Relaxed crystal structures

CdVO3 (Cmcm), relaxed in r2SCAN+U:
{"group": "Cmcm", "cell": {"a": 5.524, "b": 11.028, "c": 5.314}, "sites": [["Cd", "4c", 0, 0.094, 0.25], ["V", "4c", 0, 0.4367, 0.25], ["O", "4c", 0, 0.2866, 0.25], ["O", "8e", 0.2768, 0, 0]]}

Na2VO3 (Cmc21), relaxed in r2SCAN+U:
{"group": "Cmc2_1", "cell": {"a": 9.23, "b": 6.021, "c": 5.259}, "sites": [["Na", "8b", 0.1687, 0.1388, 0], ["V", "4a", 0, 0.3972, 0.464], ["O", "4a", 0, 0.128, 0.3712], ["O", "8b", 0.1342, 0.4555, 0.7403]]}
